Relaxed point defects in Ba3InScO5Cu2Te2 (C2/m)

Each is one defect in a periodic cell, named by the atoms that it adds and removes. Nearby atoms may have rearranged, and its site needn't be the most stable one. Unless it was free, the lattice is the bulk crystal's, which may come from another functional.

One interstitial In atom (Ba18Cu12In7O30Sc6Te12, charge +2, atomic moments summing to 0.7 μB), loosely relaxed in r2SCAN:
85
Lattice="1.1562 -4.2683 -8.45 -1.1562 -8.5367 8.45 -14.6753 -6.4025 -0.1014" pbc="T T T"
O -1.411 -6.397 -6.575
Sc -1.118 -4.248 -6.547
O 0.791 -4.242 -6.285
In -11.829 -10.676 -6.131
O -11.595 -8.547 -6.087
Te -8.198 -10.657 -5.674
Cu -6.667 -8.622 -5.049
Ba -3.316 -6.397 -4.702
O -1.715 -8.545 -4.524
O -1.702 -4.25 -4.508
Ba -14.089 -8.538 -4.275
Ba 0.549 -6.417 -4.187
O -11.904 -10.667 -3.958
Ba -10.275 -12.781 -3.804
Ba -10.257 -8.568 -3.741
Cu -6.963 -10.624 -3.375
Cu -6.888 -6.37 -3.335
Te -5.417 -8.517 -2.815
Te -5.473 -4.186 -2.836
O -1.981 -10.672 -2.36
In -1.77 -8.528 -2.355
O -2.004 -6.389 -2.388
In -1.75 -4.261 -2.339
O -14.378 -10.658 -2.174
O 0.284 -8.533 -2.089
Sc -12.464 -14.954 -1.936
O -12.214 -12.804 -1.893
Sc -12.467 -10.683 -1.913
O -12.158 -8.548 -1.877
Te -9.224 -15.005 -1.574
Te -8.732 -6.428 -1.455
Te -8.737 -10.701 -1.426
Cu -7.254 -8.568 -0.888
Cu -7.155 -4.465 -0.869
Cu -7.072 -12.565 -0.795
Ba -3.906 -10.646 -0.482
Ba -3.92 -6.404 -0.491
Ba -3.831 -2.115 -0.416
O -2.278 -12.781 -0.22
O -2.284 -8.523 -0.245
O -2.295 -4.274 -0.235
Ba -14.673 -8.539 -0.052
Ba -0.05 -10.664 0.023
Ba -0.045 -6.418 0.031
O -12.516 -14.972 0.197
O -12.487 -10.668 0.203
O -12.488 -6.424 0.201
Ba -10.887 -17.13 0.438
Ba -10.9 -12.808 0.418
Ba -10.825 -8.536 0.422
In -7.415 -14.893 0.747
Cu -7.538 -6.491 0.849
Cu -7.538 -10.57 0.884
Te -5.977 -8.528 1.396
Te -5.884 -12.607 1.54
Te -5.951 -4.416 1.484
O -2.579 -10.655 1.846
O -2.605 -6.405 1.843
Sc -2.298 -8.528 1.876
Sc -2.295 -4.285 1.888
O -0.39 -8.54 2.127
O -0.384 -4.293 2.137
In -13.02 -14.964 2.299
O -12.802 -12.83 2.32
In -13.002 -10.681 2.308
O -12.797 -8.54 2.324
Te -9.46 -10.703 2.691
Te -9.317 -14.984 2.831
Cu -7.865 -8.448 3.189
Cu -7.889 -12.85 3.293
Ba -4.395 -10.615 3.775
Ba -4.48 -6.422 3.763
O -2.824 -8.513 3.948
Ba -0.626 -6.401 4.259
Cu -7.67 -10.618 4.365
O -13.068 -14.982 4.474
O -13.104 -10.687 4.46
Ba -11.47 -12.867 4.632
Te -6.665 -8.54 5.599
O -3.131 -10.66 6.113
In -2.898 -8.53 6.126
O -15.531 -14.97 6.288
Sc -13.623 -14.949 6.531
O -13.378 -12.838 6.546
Cu -7.896 -10.623 6.71

O in place of one Ba atom (Ba17Cu12In6O31Sc6Te12, charge -2), relaxed in r2SCAN:
84
Lattice="1.1562 -4.2683 -8.45 -1.1562 -8.5367 8.45 -14.6753 -6.4025 -0.1014" pbc="T T T"
O -1.412 -6.335 -6.678
Sc -1.084 -4.216 -6.618
O 0.821 -4.229 -6.277
In -11.771 -10.645 -6.145
O -11.457 -8.531 -6.13
Te -8.119 -10.69 -5.67
Cu -6.636 -8.543 -5.206
Ba -3.314 -6.314 -4.805
O -1.635 -8.461 -4.59
O -1.705 -4.212 -4.594
Ba -14.063 -12.816 -4.343
O -11.811 -10.658 -3.982
Ba -10.208 -12.846 -3.793
Ba -10.204 -8.419 -3.725
Cu -6.738 -6.328 -3.667
Cu -6.898 -10.513 -3.354
Te -5.351 -8.454 -2.91
Te -5.406 -4.178 -2.894
O -2.022 -6.356 -2.457
O -1.954 -10.629 -2.441
In -1.719 -8.49 -2.41
In -1.734 -4.227 -2.415
O -14.35 -10.717 -2.228
O -14.364 -14.784 -2.119
Sc -12.415 -14.952 -1.981
Sc -12.413 -10.67 -1.951
O -12.076 -12.79 -1.893
O -12.219 -8.583 -1.93
Te -8.783 -15.104 -1.596
Te -8.721 -10.758 -1.457
O -10.222 -6.477 -1.475
Te -8.227 -6.488 -1.509
Cu -7.279 -13.019 -1.061
Cu -7.132 -8.785 -0.962
Cu -7.16 -4.218 -0.857
Ba -3.897 -2.049 -0.554
Ba -3.905 -10.644 -0.547
Ba -3.901 -6.339 -0.539
O -2.234 -12.756 -0.301
O -2.32 -8.495 -0.317
O -2.29 -4.209 -0.315
Ba -14.593 -17.075 -0.153
Ba -14.633 -12.782 -0.1
Ba -14.562 -8.462 -0.14
O -12.344 -14.968 0.162
O -12.381 -10.635 0.161
O -12.573 -6.403 0.188
Ba -10.756 -17.162 0.294
Ba -10.756 -8.475 0.344
Ba -10.782 -12.824 0.419
Cu -7.555 -14.904 0.707
Cu -7.556 -10.539 0.916
Cu -7.433 -6.24 0.936
Te -6.058 -12.738 1.279
Te -5.94 -8.461 1.337
Te -5.896 -4.158 1.385
O -2.595 -10.641 1.762
Sc -2.226 -8.524 1.8
O -2.49 -6.358 1.758
Sc -2.224 -4.203 1.804
O -0.306 -8.628 1.976
O -0.31 -4.119 2.001
O -12.967 -12.792 2.119
In -12.896 -14.921 2.271
In -12.907 -10.671 2.289
O -12.656 -8.51 2.299
Te -9.326 -14.954 2.688
Te -9.404 -10.736 2.783
Cu -7.828 -8.667 3.171
Cu -7.848 -12.793 3.268
Ba -4.489 -10.621 3.643
Ba -4.397 -6.357 3.647
O -2.797 -8.512 3.847
Ba -14.982 -12.807 4.118
Ba -15.205 -17.001 4.151
O -13.245 -15.024 4.38
O -13.255 -10.544 4.409
Cu -8.062 -10.558 5.018
Te -6.571 -8.437 5.498
O -3.133 -10.631 5.992
In -2.839 -8.495 6.03
O -15.484 -14.998 6.247
Sc -13.479 -14.87 6.448
O -13.575 -12.772 6.557

O in place of one Ba atom (Ba17Cu12In6O31Sc6Te12, charge -4), relaxed in r2SCAN:
84
Lattice="1.1562 -4.2683 -8.45 -1.1562 -8.5367 8.45 -14.6753 -6.4025 -0.1014" pbc="T T T"
O 0.744 -4.279 -8.088
In -12.278 -10.505 -6.75
O -1.304 -6.402 -6.63
O -11.548 -8.561 -6.164
Te -8.112 -10.647 -5.745
O 0.701 -4.178 -5.5
Cu -6.661 -8.545 -5.117
Ba -3.264 -6.359 -4.777
O -1.663 -8.576 -4.544
O -1.871 -4.19 -4.499
Ba -14.058 -12.776 -4.302
Ba -10.254 -12.73 -3.886
Ba -10.26 -8.601 -3.854
O -11.688 -10.692 -3.795
Cu -6.877 -10.628 -3.47
Cu -6.88 -6.382 -3.472
Te -5.396 -8.501 -2.873
Te -5.433 -4.232 -2.862
O -1.995 -10.7 -2.386
O -2.007 -6.41 -2.425
In -1.742 -4.242 -2.387
O -14.323 -14.781 -2.278
In -1.699 -8.58 -2.334
O -14.353 -10.803 -2.179
Sc -12.396 -10.696 -1.966
Sc -12.429 -14.966 -1.948
O -12.071 -12.833 -1.889
O -12.201 -8.516 -1.903
Te -8.694 -14.923 -1.518
Te -8.708 -10.653 -1.513
Te -8.684 -6.397 -1.533
Cu -7.226 -8.534 -0.906
Cu -7.216 -4.256 -0.879
Cu -7.246 -12.777 -0.843
Ba -4.005 -10.555 -0.483
Ba -3.944 -6.37 -0.518
Ba -3.965 -2.15 -0.496
O -2.367 -8.426 -0.314
O -2.281 -4.274 -0.282
O -2.942 -12.753 -0.214
Ba -14.669 -12.916 -0.12
Ba -14.655 -8.918 -0.113
O -12.122 -6.374 0.061
O -12.331 -14.87 0.153
O -12.378 -10.683 0.191
Ba -10.782 -17.04 0.377
Ba -10.733 -12.794 0.392
Ba -10.79 -8.506 0.398
Cu -7.474 -6.365 0.75
Cu -7.452 -14.906 0.761
Cu -7.494 -10.646 0.761
Te -6.041 -12.755 1.433
Te -6.049 -8.505 1.401
Te -5.977 -4.255 1.408
Sc -2.064 -12.701 1.726
O -2.582 -10.647 1.817
Sc -2.217 -8.566 1.79
O -2.618 -6.355 1.76
Sc -2.264 -4.295 1.864
O -0.325 -4.397 2.053
In -12.961 -14.979 2.22
O -12.904 -8.464 2.177
O -0.321 -8.295 2.172
O -12.64 -12.809 2.291
In -12.935 -10.67 2.277
Te -9.282 -14.95 2.713
Te -9.319 -10.644 2.716
Cu -7.837 -12.801 3.32
Cu -7.858 -8.51 3.385
O -2.849 -8.496 3.69
Ba -4.429 -6.489 3.74
Ba -4.394 -10.542 3.779
Ba -0.662 -6.441 4.204
Ba -0.672 -10.532 4.286
O -12.889 -14.947 4.418
O -12.995 -10.623 4.419
Ba -11.323 -12.796 4.596
Cu -8.054 -10.635 4.969
Te -6.629 -8.507 5.638
O -15.387 -14.816 5.845
O -2.942 -10.553 6.226
O -13.14 -12.765 6.446
Sc -13.554 -14.871 6.454
In -2.538 -8.345 6.857

O in place of one Cu atom (Ba18Cu11In6O31Sc6Te12, charge +1), relaxed in r2SCAN:
84
Lattice="1.1562 -4.2683 -8.45 -1.1562 -8.5367 8.45 -14.6753 -6.4025 -0.1014" pbc="T T T"
O -1.389 -6.415 -6.661
Sc -1.088 -4.271 -6.619
O 0.833 -4.25 -6.358
In -11.773 -10.661 -6.141
O -11.546 -8.529 -6.092
Te -8.153 -10.671 -5.66
Cu -6.665 -8.602 -5.201
Ba -3.294 -6.425 -4.787
O -1.685 -8.559 -4.593
O -1.662 -4.279 -4.577
Ba -14.091 -12.802 -4.311
Ba 0.574 -2.156 -4.212
O -11.906 -10.65 -3.965
Ba -10.234 -12.786 -3.802
Ba -10.188 -8.533 -3.731
Cu -6.929 -10.635 -3.347
Cu -6.907 -6.407 -3.315
Te -5.345 -8.554 -2.927
Te -5.29 -4.276 -2.922
O -1.991 -10.682 -2.455
In -1.75 -8.556 -2.407
O -1.935 -6.416 -2.442
In -1.745 -4.27 -2.396
O -14.355 -14.992 -2.21
O -14.357 -10.642 -2.183
Sc -12.43 -14.946 -1.926
O -12.181 -12.807 -1.888
Sc -12.431 -10.668 -1.916
O -12.111 -8.516 -1.862
Te -8.844 -14.84 -1.471
Te -8.813 -10.718 -1.454
Cu -7.139 -3.872 -1.155
Te -8.201 -6.355 -1.082
Cu -7.175 -8.797 -1.036
Cu -7.246 -12.781 -0.949
Ba -3.916 -10.688 -0.535
Ba -3.924 -6.424 -0.52
Ba -3.895 -2.134 -0.533
O -2.26 -12.808 -0.285
O -2.247 -8.554 -0.282
O -2.27 -4.281 -0.286
Ba -14.669 -8.546 -0.083
Ba -0.004 -10.661 0.014
Ba -0.006 -6.415 -0.012
O -12.45 -14.946 0.199
O -12.434 -10.671 0.202
O -12.403 -6.392 0.192
O -6.624 -6.261 0.378
Ba -10.755 -17.07 0.452
Ba -10.811 -12.802 0.469
Ba -10.752 -8.526 0.453
Cu -7.547 -14.874 0.797
Cu -7.535 -10.764 0.823
Te -6.213 -4.262 1.233
Te -6.034 -12.841 1.338
Te -6.157 -8.614 1.303
O -2.548 -10.679 1.789
Sc -2.248 -8.549 1.839
O -2.568 -6.416 1.786
Sc -2.245 -4.287 1.829
O -0.333 -8.546 2.144
O -0.332 -4.299 2.106
In -12.941 -14.944 2.325
In -12.943 -10.681 2.311
O -12.755 -8.537 2.32
O -12.722 -12.818 2.369
Te -9.305 -10.681 2.813
Te -9.283 -14.938 2.851
Cu -7.81 -12.799 3.317
Cu -7.853 -8.503 3.267
Ba -4.514 -6.428 3.638
Ba -4.472 -10.667 3.66
O -2.849 -8.538 3.866
Ba -0.591 -6.396 4.222
O -12.982 -14.943 4.517
O -13.03 -10.685 4.481
Ba -11.356 -12.815 4.713
Cu -8.041 -10.73 5.123
Te -6.594 -8.549 5.562
O -3.113 -10.669 6.013
In -2.909 -8.537 6.046
O -15.522 -14.92 6.244
Sc -13.616 -14.933 6.531
O -13.254 -12.822 6.584

O in place of one Cu atom (Ba18Cu11In6O31Sc6Te12, charge -1), loosely relaxed in r2SCAN:
84
Lattice="1.1562 -4.2683 -8.45 -1.1562 -8.5367 8.45 -14.6753 -6.4025 -0.1014" pbc="T T T"
O -1.358 -6.431 -6.628
Sc -1.085 -4.301 -6.598
O 0.839 -4.326 -6.353
In -11.77 -10.696 -6.153
O -11.651 -8.553 -6.142
Te -8.128 -10.693 -5.706
Cu -6.628 -8.602 -5.163
Ba -3.333 -6.447 -4.767
O -1.634 -8.556 -4.542
O -1.627 -4.309 -4.542
Ba -14.096 -12.829 -4.31
Ba 0.564 -2.157 -4.219
O -11.919 -10.699 -3.973
Ba -10.188 -12.779 -3.772
Ba -10.24 -8.589 -3.843
Cu -6.867 -10.749 -3.436
Cu -6.88 -6.591 -3.396
Te -5.304 -8.64 -2.887
Te -5.46 -4.385 -2.866
O -1.909 -10.697 -2.395
In -1.745 -8.56 -2.368
O -1.979 -6.431 -2.397
In -1.749 -4.308 -2.365
O -14.345 -14.926 -2.176
O -14.362 -10.728 -2.17
Sc -12.419 -14.938 -1.914
O -12.112 -12.81 -1.868
Sc -12.443 -10.694 -1.916
O -12.17 -8.578 -1.886
Te -8.605 -6.775 -1.456
Te -8.661 -14.648 -1.417
Te -8.658 -10.552 -1.437
O -8.77 -4.776 -1.305
Cu -7.139 -12.597 -0.913
Cu -7.048 -3.789 -0.919
Cu -6.941 -8.704 -0.832
Ba -3.874 -10.694 -0.486
Ba -3.963 -6.438 -0.492
Ba -3.925 -2.178 -0.492
O -2.246 -12.842 -0.257
O -2.248 -4.304 -0.251
O -2.236 -8.555 -0.25
Ba -14.638 -17.091 -0.078
Ba -0.026 -6.429 0.032
Ba -0.015 -2.172 0.022
O -12.407 -14.943 0.201
O -12.452 -10.694 0.208
O -12.406 -6.433 0.193
Ba -10.664 -17.095 0.389
Ba -10.758 -12.775 0.48
Ba -10.785 -8.577 0.475
Cu -7.412 -14.884 0.907
Cu -7.404 -10.648 0.894
Te -5.922 -12.788 1.379
Te -5.99 -4.3 1.363
Te -5.88 -8.564 1.458
O -2.478 -10.705 1.841
O -2.537 -6.427 1.818
Sc -2.254 -8.561 1.865
Sc -2.256 -4.301 1.868
O -0.322 -8.514 2.118
O -0.327 -4.313 2.14
In -12.925 -14.945 2.311
In -12.934 -10.706 2.342
O -12.71 -12.822 2.371
O -12.754 -8.57 2.35
Te -9.292 -14.968 2.771
Te -9.256 -10.681 2.821
Cu -7.788 -12.843 3.26
Cu -7.776 -8.516 3.302
Ba -4.47 -10.717 3.723
Ba -4.459 -6.427 3.687
O -2.776 -8.573 3.918
Ba -15.217 -12.838 4.171
O -13.031 -14.962 4.486
O -12.991 -10.691 4.511
Ba -11.24 -12.844 4.824
Cu -8.008 -10.732 5.125
Te -6.504 -8.58 5.601
O -3.099 -10.711 6.061
In -2.894 -8.567 6.085
O -15.501 -14.984 6.289
Sc -13.575 -14.987 6.528
O -13.311 -12.828 6.576

O in place of one Cu atom (Ba18Cu11In6O31Sc6Te12, charge -3), relaxed in r2SCAN:
84
Lattice="1.1562 -4.2683 -8.45 -1.1562 -8.5367 8.45 -14.6753 -6.4025 -0.1014" pbc="T T T"
O -1.379 -6.383 -6.619
Sc -1.054 -4.227 -6.516
O -13.828 -10.651 -6.158
In -11.757 -10.664 -6.106
O -11.497 -8.541 -6.092
Te -8.098 -10.708 -5.629
Cu -6.634 -8.566 -5.194
Ba -3.372 -6.356 -4.792
O -1.691 -8.49 -4.585
O -1.781 -4.251 -4.543
Ba -14.032 -12.816 -4.341
O -11.725 -10.692 -3.931
Ba -10.082 -12.816 -3.756
Ba -10.163 -8.547 -3.751
Cu -6.872 -6.262 -3.415
O -5.178 -11.166 -2.913
Te -5.473 -8.371 -2.906
Te -5.439 -4.135 -2.883
O -1.675 -10.498 -2.398
In -1.72 -8.433 -2.398
O -2.084 -6.363 -2.431
In -1.669 -4.314 -2.377
O -1.653 -2.261 -2.363
O -14.273 -10.918 -2.251
O -14.319 -14.679 -2.17
Sc -12.409 -14.913 -1.936
O -12 -12.818 -1.896
Sc -12.374 -10.706 -1.936
O -12.205 -8.538 -1.902
Te -8.718 -6.411 -1.46
Te -8.811 -15.034 -1.428
Te -8.741 -10.656 -1.432
Cu -7.369 -12.851 -0.909
Cu -7.198 -8.596 -0.946
Cu -7.232 -4.302 -0.914
Ba -3.923 -10.693 -0.655
Ba -3.964 -6.36 -0.515
Ba -3.778 -2.027 -0.549
O -2.368 -8.5 -0.33
O -2.255 -4.251 -0.26
Ba -14.666 -12.774 -0.057
O -1.975 -12.793 -0.053
Ba -0.101 -10.713 -0.077
Ba -0.062 -2.055 -0.032
O -12.363 -14.959 0.166
O -12.449 -10.688 0.181
O -12.551 -6.413 0.176
Ba -10.807 -17.138 0.426
Ba -10.763 -12.835 0.401
Ba -10.798 -8.515 0.414
Cu -7.449 -14.9 0.803
Cu -7.513 -10.594 0.84
Cu -7.5 -6.331 0.847
Te -6.017 -12.738 1.343
Te -5.957 -4.207 1.339
Te -6.01 -8.5 1.38
O -2.528 -10.655 1.818
Sc -2.231 -8.53 1.768
O -2.491 -6.368 1.761
O -0.278 -8.553 1.88
Sc -2.254 -4.25 1.854
O -0.321 -4.238 2.129
In -12.942 -14.963 2.259
O -12.749 -12.823 2.302
In -12.929 -10.673 2.297
O -12.698 -8.533 2.356
Te -9.336 -14.981 2.742
Te -9.468 -10.768 2.676
Cu -7.854 -12.886 3.247
Cu -7.955 -8.748 3.224
Ba -4.405 -10.564 3.75
O -2.562 -8.497 3.745
Ba -4.513 -6.415 3.781
Ba -0.723 -6.46 4.237
Ba -0.647 -10.589 4.271
O -13.104 -14.964 4.444
O -13.004 -10.664 4.472
Ba -11.451 -12.853 4.67
Cu -8.434 -11.02 4.951
Te -6.923 -8.775 5.549
In -3.142 -8.507 6.032
O -0.909 -8.527 6.314
Sc -13.687 -14.941 6.494
O -13.38 -12.814 6.535

O in place of one Cu atom (Ba18Cu11In6O31Sc6Te12, charge -2, atomic moments summing to 0.7 μB), relaxed in r2SCAN:
84
Lattice="1.1562 -4.2683 -8.45 -1.1562 -8.5367 8.45 -14.6753 -6.4025 -0.1014" pbc="T T T"
O -1.373 -6.385 -6.627
Sc -1.066 -4.242 -6.558
O 0.848 -4.272 -6.2
In -11.755 -10.676 -6.13
O -11.533 -8.548 -6.105
Te -8.063 -10.713 -5.617
Cu -6.648 -8.526 -5.176
Ba -3.358 -6.363 -4.777
O -1.684 -8.504 -4.576
O -1.714 -4.256 -4.557
Ba -14.063 -12.806 -4.326
O -11.803 -10.684 -3.955
Ba -10.136 -12.807 -3.766
Ba -10.161 -8.566 -3.76
Cu -6.868 -6.255 -3.425
O -5.14 -11.119 -2.883
Te -5.464 -8.352 -2.894
Te -5.456 -4.122 -2.887
O -1.759 -10.576 -2.4
In -1.743 -8.474 -2.395
O -2.024 -6.368 -2.42
In -1.709 -4.284 -2.383
O -1.816 -2.196 -2.395
O -14.343 -14.785 -2.195
O -14.315 -10.781 -2.236
Sc -12.425 -14.928 -1.94
O -12.078 -12.811 -1.904
Sc -12.402 -10.687 -1.934
O -12.168 -8.541 -1.901
Te -8.697 -10.687 -1.459
Te -8.721 -6.411 -1.479
Te -8.808 -15.015 -1.434
Cu -7.32 -12.864 -0.927
Cu -7.203 -8.587 -0.945
Cu -7.244 -4.302 -0.91
Ba -3.944 -10.663 -0.623
Ba -3.943 -6.372 -0.508
Ba -3.836 -2.073 -0.502
O -2.302 -8.508 -0.296
O -2.241 -4.249 -0.259
O -2.106 -12.787 -0.154
Ba -14.673 -12.789 -0.073
Ba -0.071 -10.694 -0.044
Ba -0.018 -2.092 -0.009
O -12.41 -14.965 0.168
O -12.459 -10.676 0.178
O -12.51 -6.418 0.168
Ba -10.794 -17.132 0.43
Ba -10.783 -12.827 0.388
Ba -10.768 -8.528 0.419
Cu -7.462 -14.915 0.807
Cu -7.501 -10.601 0.838
Cu -7.516 -6.346 0.821
Te -5.964 -4.225 1.343
Te -6.013 -12.758 1.35
Te -5.999 -8.496 1.377
O -2.499 -10.66 1.823
Sc -2.241 -8.525 1.807
O -2.482 -6.376 1.779
Sc -2.248 -4.256 1.861
O -0.302 -8.551 2.007
O -0.321 -4.234 2.132
In -12.933 -14.957 2.273
O -12.752 -12.819 2.305
In -12.926 -10.674 2.299
O -12.706 -8.537 2.339
Te -9.344 -14.961 2.743
Te -9.447 -10.751 2.68
Cu -7.866 -12.861 3.248
Cu -7.904 -8.734 3.286
Ba -4.434 -10.613 3.689
Ba -4.551 -6.394 3.749
O -2.699 -8.505 3.808
Ba -0.607 -10.627 4.244
Ba -0.681 -6.43 4.228
O -13.067 -14.968 4.453
O -13.013 -10.672 4.473
Ba -11.423 -12.841 4.667
Cu -8.375 -10.897 4.958
Te -6.785 -8.77 5.58
In -3.004 -8.516 6.046
O -0.878 -8.56 6.316
Sc -13.641 -14.95 6.495
O -13.365 -12.819 6.536

O in place of one Sc atom (Ba18Cu12In6O31Sc5Te12, charge -3), loosely relaxed in r2SCAN:
84
Lattice="1.1562 -4.2683 -8.45 -1.1562 -8.5367 8.45 -14.6753 -6.4025 -0.1014" pbc="T T T"
O -1.488 -6.402 -6.663
Sc -1.127 -4.293 -6.648
O 0.779 -4.22 -6.47
In -11.817 -10.686 -6.279
O -11.551 -8.512 -6.134
Te -8.174 -10.722 -5.772
Cu -6.727 -8.537 -5.16
Ba -3.328 -6.399 -4.767
O -1.782 -8.555 -4.571
O -1.716 -4.267 -4.595
O -12.004 -10.656 -4.219
Ba -13.962 -12.575 -4.088
Ba -13.958 -8.742 -4.125
Cu -6.764 -10.67 -3.654
Ba -10.383 -12.617 -3.628
Ba -10.381 -8.708 -3.639
Cu -6.913 -6.385 -3.454
Te -5.399 -8.498 -2.887
Te -5.41 -4.262 -2.853
O -2.168 -10.664 -2.434
In -1.778 -8.558 -2.389
O -2.017 -6.431 -2.414
In -1.818 -4.267 -2.396
O 0.26 -8.773 -2.134
O 0.184 -4.269 -2.117
Sc -12.482 -15.043 -1.938
O -12.301 -13.068 -1.929
O -12.3 -8.282 -1.937
O -10.093 -10.672 -1.587
Te -8.725 -14.943 -1.489
Te -8.719 -6.433 -1.493
Te -8.128 -10.698 -1.448
Cu -7.136 -12.999 -0.858
Cu -7.137 -8.391 -0.859
Cu -7.259 -4.289 -0.911
Ba -3.987 -10.656 -0.498
Ba -3.896 -6.402 -0.481
Ba -3.93 -2.133 -0.51
O -2.405 -12.774 -0.301
Ba -14.463 -8.767 -0.286
O -2.333 -8.56 -0.278
O -2.332 -4.262 -0.259
Ba -14.475 -12.599 -0.244
Ba -0.077 -10.647 0.063
O -12.45 -14.983 0.178
Ba -10.899 -12.647 0.216
Ba -10.901 -8.722 0.212
O -12.402 -6.355 0.152
Ba -10.769 -17.064 0.437
O -12.614 -10.693 0.364
Cu -7.502 -14.951 0.809
Cu -7.467 -6.374 0.777
Cu -7.448 -10.637 1.037
Te -5.965 -12.826 1.43
Te -5.948 -8.493 1.423
Te -6.008 -4.254 1.365
O -2.603 -10.661 1.771
Sc -2.266 -8.527 1.845
O -2.608 -6.395 1.823
Sc -2.283 -4.238 1.875
O -0.362 -8.53 2.096
O -0.397 -4.316 2.199
In -12.965 -14.942 2.282
O -12.704 -12.834 2.326
O -12.689 -8.535 2.326
In -12.992 -10.656 2.393
Te -9.334 -14.925 2.731
Te -9.348 -10.655 2.779
Cu -7.846 -12.793 3.313
Cu -7.839 -8.573 3.31
Ba -4.452 -10.66 3.671
Ba -4.529 -6.39 3.663
O -2.878 -8.498 3.878
Ba -0.624 -6.424 4.146
O -13.043 -14.902 4.449
O -12.988 -10.721 4.491
Ba -11.349 -12.831 4.64
Cu -8.04 -10.654 5.019
Te -6.533 -8.552 5.568
O -3.173 -10.639 6.027
In -2.938 -8.507 6.064
O -0.904 -8.295 6.361
Sc -13.637 -14.844 6.484
O -13.121 -12.81 6.564

O in place of one Sc atom (Ba18Cu12In6O31Sc5Te12, charge -5), loosely relaxed in r2SCAN:
84
Lattice="1.1562 -4.2683 -8.45 -1.1562 -8.5367 8.45 -14.6753 -6.4025 -0.1014" pbc="T T T"
O -1.488 -6.418 -6.687
Sc -1.134 -4.311 -6.695
O 0.779 -4.289 -6.664
In -11.832 -10.717 -6.343
O -11.583 -8.525 -6.132
Te -8.133 -10.707 -5.684
Cu -6.732 -8.538 -5.125
Ba -3.277 -6.408 -4.757
O -1.749 -8.561 -4.577
O -1.655 -4.281 -4.604
O -12.172 -10.678 -4.331
Ba -13.96 -8.735 -4.16
Ba -13.984 -12.604 -4.078
Ba -10.415 -12.48 -3.529
Cu -6.771 -10.688 -3.496
Ba -10.434 -8.868 -3.538
Cu -6.897 -6.42 -3.428
Te -5.288 -8.464 -2.936
Te -5.395 -4.269 -2.886
O -2.256 -10.668 -2.432
In -1.802 -8.582 -2.387
O -1.965 -6.442 -2.41
In -1.787 -4.27 -2.396
O 0.225 -8.911 -2.133
O 0.202 -4.274 -2.109
O -12.456 -8.228 -1.985
Sc -12.517 -15.084 -1.923
O -12.449 -13.116 -1.935
O -10.62 -10.654 -1.784
Te -8.741 -14.937 -1.465
Te -8.715 -6.412 -1.492
Te -7.819 -10.693 -1.126
Cu -6.958 -13.116 -0.931
Cu -6.976 -8.26 -0.933
Cu -7.242 -4.259 -0.93
Ba -4.128 -10.663 -0.532
Ba -3.881 -6.398 -0.499
Ba -3.918 -2.16 -0.538
O -2.472 -12.783 -0.328
Ba -14.477 -8.754 -0.288
O -2.357 -8.566 -0.283
O -2.32 -4.271 -0.266
Ba -14.467 -12.604 -0.2
Ba -10.883 -12.46 0.063
Ba -0.144 -10.633 0.067
Ba -10.882 -8.84 0.063
O -12.348 -6.361 0.128
O -12.465 -15.018 0.179
O -12.72 -10.665 0.396
Ba -10.769 -17.064 0.477
Cu -7.495 -14.951 0.813
Cu -7.466 -6.389 0.786
Te -5.874 -8.458 1.437
Te -6 -4.259 1.353
Te -5.885 -12.905 1.461
Cu -7.304 -10.684 1.458
O -2.57 -10.67 1.753
Sc -2.27 -8.529 1.826
O -2.586 -6.392 1.809
Sc -2.27 -4.239 1.869
O -0.357 -8.51 2.047
O -0.4 -4.299 2.24
In -12.947 -14.94 2.273
O -12.707 -12.822 2.302
O -12.616 -8.538 2.322
In -12.981 -10.631 2.424
Te -9.299 -14.888 2.749
Te -9.443 -10.589 2.875
Cu -7.834 -12.645 3.258
Cu -7.8 -8.581 3.283
Ba -4.391 -10.683 3.651
Ba -4.52 -6.381 3.659
O -2.828 -8.498 3.87
Ba -0.61 -6.429 4.123
O -13.128 -14.842 4.429
O -13.037 -10.755 4.509
Ba -11.361 -12.832 4.629
Cu -8.052 -10.627 5.094
Te -6.414 -8.612 5.496
O -3.12 -10.638 6.019
In -2.967 -8.493 6.054
O -0.951 -8.164 6.4
Sc -13.679 -14.798 6.481
O -13.049 -12.81 6.589
